Relaxed structures from a DFT study of these cases:
- pseudomorphic Fe on Re(0001)
- Fe (Im-3m)

They can include metastable forms and reference structures, such as a clean host or a free molecule. Learned potentials proposed many of the starting structures, and made any amorphous part.

Whole layers (FeRe8, net moment 0.5 μB), relaxed in PBEsol with the first 2 atoms held:
9
Lattice="2.7509 0 0 1.3755 2.3824 0 0 0 37.5917" pbc="T T F"
Re 0 0 2
Re 2.751 1.588 4.225
Re 1.375 2.381 6.463
Re 2.751 1.586 8.681
Re 1.375 2.379 10.897
Re 2.751 1.583 13.15
Re 1.375 2.377 15.327
Re 2.751 1.583 17.613
Fe 1.375 2.377 19.472

Whole layers (FeRe8, net moment 2.6 μB), relaxed in rev-vdW-DF2 with the first 2 atoms held:
9
Lattice="2.7676 0 0 1.3838 2.3968 0 0 0 37.82" pbc="T T F"
Re 0 0 2.012
Re 2.768 1.598 4.251
Re 2.768 0.001 6.513
Re 2.768 1.596 8.717
Re 0 0 10.979
Re 2.768 1.597 13.192
Re 2.768 0.005 15.443
Re 2.768 1.607 17.637
Fe 1.384 1.993 19.683

Whole layers (FeRe8, net moment 2.8 μB), relaxed in RPBE with the first 2 atoms held:
9
Lattice="2.7849 0 0 1.3924 2.4118 0 0 0 38.0565" pbc="T T F"
Re 0 0 2.024
Re 2.785 1.608 4.278
Re 1.392 2.411 6.557
Re 2.785 1.605 8.777
Re 1.392 2.41 11.059
Re 2.785 1.605 13.285
Re 2.785 0.004 15.559
Re 2.785 1.611 17.761
Fe 1.392 1.883 19.865

Whole layers (FeRe8, net moment 3.1 μB), relaxed in r2SCAN+rVV10 with the first 2 atoms held:
9
Lattice="2.7515 0 0 1.3758 2.3829 0 0 0 37.6" pbc="T T F"
Re 0 0 2
Re 2.752 1.589 4.226
Re 1.376 2.383 6.484
Re 2.751 1.588 8.681
Re 1.376 2.382 10.938
Re 2.752 1.587 13.143
Re 1.376 2.381 15.394
Re 2.752 1.587 17.576
Fe 1.376 2.382 19.617

Whole layers (FeRe8, net moment 3 μB), relaxed in r2SCAN+rVV10 with the first 2 atoms held:
9
Lattice="2.7515 0 0 1.3758 2.3829 0 0 0 37.6" pbc="T T F"
Re 0 0 2
Re 2.752 1.589 4.226
Re 1.376 2.382 6.484
Re 2.752 1.585 8.679
Re 1.376 2.38 10.938
Re 2.752 1.585 13.138
Re 2.752 0.006 15.391
Re 2.752 1.591 17.566
Fe 1.376 1.79 19.67

Whole layers (FeRe8, net moment 3.1 μB), relaxed in r2SCAN+rVV10 with the first 2 atoms held:
9
Lattice="2.7515 0 0 1.3758 2.3829 0 0 0 37.6" pbc="T T F"
Re 0 0 2
Re 2.752 1.589 4.226
Re 1.376 2.382 6.484
Re 2.752 1.588 8.68
Re 1.376 2.379 10.938
Re 2.752 1.585 13.141
Re 1.376 2.372 15.395
Re 2.752 1.587 17.572
Fe 2.752 0.144 19.634

Whole layers (Fe2Re8, net moment 5.6 μB), relaxed in r2SCAN+rVV10 with the first 2 atoms held:
10
Lattice="2.7515 0 0 1.3758 2.3829 0 0 0 37.6" pbc="T T F"
Re 0 0 2
Re 2.752 1.589 4.226
Re 0 0 6.483
Re 2.751 1.589 8.68
Re 2.751 0 10.938
Re 2.751 1.589 13.14
Re 2.751 0.001 15.4
Re 2.751 1.59 17.58
Fe 2.751 0.002 19.671
Fe 1.375 0.796 21.536

Whole layers (Fe2Re8, net moment 5.9 μB), relaxed in r2SCAN+rVV10 with the first 2 atoms held:
10
Lattice="2.7515 0 0 1.3758 2.3829 0 0 0 37.6" pbc="T T F"
Re 0 0 2
Re 2.752 1.589 4.226
Re 0 0 6.489
Re 2.752 1.588 8.675
Re 1.376 2.382 10.948
Re 2.752 1.588 13.133
Re 0 0 15.407
Re 2.751 1.588 17.577
Fe 1.376 0.795 19.709
Fe 0 0 21.573

Whole layers (Fe2Re8, net moment 4.9 μB), relaxed in PBEsol with the first 2 atoms held:
10
Lattice="2.7509 0 0 1.3755 2.3824 0 0 0 37.5917" pbc="T T F"
Re 0 0 2
Re 2.751 1.588 4.225
Re 0 0 6.469
Re 2.751 1.588 8.673
Re 1.376 2.382 10.91
Re 2.752 1.587 13.128
Re 1.376 2.381 15.356
Re 2.752 1.587 17.558
Fe 1.376 2.381 19.585
Fe 1.376 0.792 21.371

Whole layers (Fe2Re8, net moment 5 μB), relaxed in rev-vdW-DF2 with the first 2 atoms held:
10
Lattice="2.7676 0 0 1.3838 2.3968 0 0 0 37.82" pbc="T T F"
Re 0 0 2.012
Re 2.768 1.598 4.251
Re 1.384 2.396 6.509
Re 2.769 1.596 8.72
Re 1.386 2.393 10.973
Re 2.77 1.593 13.198
Re 1.387 2.391 15.444
Re 2.771 1.592 17.651
Fe 1.387 2.391 19.702
Fe 1.387 0.793 21.509

Whole layers (Fe2Re8, net moment 5.2 μB), relaxed in RPBE with the first 2 atoms held:
10
Lattice="2.7849 0 0 1.3924 2.4118 0 0 0 38.0565" pbc="T T F"
Re 0 0 2.024
Re 2.785 1.608 4.278
Re 0 0 6.553
Re 2.785 1.608 8.781
Re 0 0 11.053
Re 2.785 1.607 13.292
Re 1.393 2.411 15.561
Re 2.785 1.607 17.778
Fe 1.393 2.411 19.87
Fe 1.393 0.804 21.74

Whole layers (Fe3Re8, net moment 8.5 μB), relaxed in r2SCAN+rVV10 with the first 2 atoms held:
11
Lattice="2.7515 0 0 1.3758 2.3829 0 0 0 37.6" pbc="T T F"
Re 0 0 2
Re 2.752 1.589 4.226
Re 1.376 2.382 6.486
Re 2.752 1.588 8.677
Re 1.376 2.382 10.944
Re 2.752 1.588 13.136
Re 1.376 2.382 15.409
Re 2.752 1.588 17.571
Fe 1.376 2.382 19.681
Fe 1.375 0.794 21.601
Fe 2.751 1.588 23.507

Whole layers (Fe3Re8, net moment 8.5 μB), relaxed in r2SCAN+rVV10 with the first 2 atoms held:
11
Lattice="2.7515 0 0 1.3758 2.3829 0 0 0 37.6" pbc="T T F"
Re 0 0 2
Re 2.752 1.589 4.226
Re 0 0 6.484
Re 2.751 1.588 8.678
Re 2.751 0 10.94
Re 2.751 1.588 13.137
Re 1.375 2.382 15.403
Re 2.751 1.588 17.573
Fe 4.126 2.382 19.667
Fe 1.375 0.794 21.601
Fe 4.125 2.382 23.537

Whole layers (Fe3Re8, net moment 7.2 μB), relaxed in PBEsol with the first 2 atoms held:
11
Lattice="2.7509 0 0 1.3755 2.3824 0 0 0 37.5917" pbc="T T F"
Re 0 0 2
Re 2.751 1.588 4.225
Re 1.375 2.382 6.468
Re 2.751 1.588 8.676
Re 1.376 2.381 10.908
Re 2.751 1.587 13.134
Re 1.376 2.381 15.351
Re 2.751 1.587 17.569
Fe 1.376 2.381 19.57
Fe 1.376 0.791 21.453
Fe 2.751 1.586 23.277

Whole layers (Fe3Re8, net moment 7.5 μB), relaxed in rev-vdW-DF2 with the first 2 atoms held:
11
Lattice="2.7676 0 0 1.3838 2.3968 0 0 0 37.82" pbc="T T F"
Re 0 0 2.012
Re 2.768 1.598 4.251
Re 0 0 6.51
Re 2.767 1.598 8.724
Re 2.767 0 10.975
Re 2.767 1.598 13.206
Re 2.767 0 15.444
Re 2.767 1.598 17.663
Fe 2.767 0 19.695
Fe 1.384 0.799 21.595
Fe 2.769 1.597 23.446

Whole layers (Fe3Re8, net moment 8 μB), relaxed in RPBE with the first 2 atoms held:
11
Lattice="2.7849 0 0 1.3924 2.4118 0 0 0 38.0565" pbc="T T F"
Re 0 0 2.024
Re 2.785 1.608 4.278
Re 0 0 6.554
Re 2.785 1.608 8.78
Re 0 0 11.054
Re 2.785 1.608 13.291
Re 0 0 15.561
Re 2.785 1.608 17.774
Fe 0 0 19.868
Fe 1.392 0.804 21.821
Fe 2.785 1.608 23.741

Whole layers (FeRe8, net moment 2.5 μB), relaxed in r2SCAN+rVV10 with the first 2 atoms held:
9
Lattice="2.7515 0 0 1.3758 2.3829 0 0 0 37.6" pbc="T T F"
Re 0 0 2
Re 2.752 1.589 4.226
Re 1.376 2.381 6.478
Re 2.752 1.586 8.689
Re 1.376 2.379 10.922
Re 2.752 1.583 13.168
Re 1.376 2.377 15.348
Fe 2.752 1.582 17.451
Re 1.376 0.787 19.448

Whole layers (FeRe8, net moment 1.1 μB), relaxed in PBEsol with the first 2 atoms held:
9
Lattice="2.7509 0 0 1.3755 2.3824 0 0 0 37.5917" pbc="T T F"
Re 0 0 2
Re 2.751 1.588 4.225
Re 2.749 0 6.473
Re 2.748 1.589 8.674
Re 2.747 0.001 10.913
Re 2.746 1.59 13.137
Re 2.745 0.002 15.339
Fe 2.745 1.59 17.404
Re 1.369 0.796 19.347

Whole layers (FeRe8, net moment 1.2 μB), relaxed in rev-vdW-DF2 with the first 2 atoms held:
9
Lattice="2.7676 0 0 1.3838 2.3968 0 0 0 37.82" pbc="T T F"
Re 0 0 2.012
Re 2.768 1.598 4.251
Re 0 0 6.511
Re 2.768 1.597 8.723
Re 1.385 2.396 10.975
Re 2.769 1.597 13.21
Re 1.385 2.396 15.425
Fe 2.769 1.597 17.504
Re 1.386 0.798 19.467

Whole layers (FeRe8, net moment 1.5 μB), relaxed in RPBE with the first 2 atoms held:
9
Lattice="2.7849 0 0 1.3924 2.4118 0 0 0 38.0565" pbc="T T F"
Re 0 0 2.024
Re 2.785 1.608 4.278
Re 0 0 6.555
Re 2.785 1.608 8.783
Re 0 0 11.052
Re 2.785 1.608 13.306
Re 1.393 2.411 15.532
Fe 2.786 1.607 17.647
Re 1.394 0.804 19.651
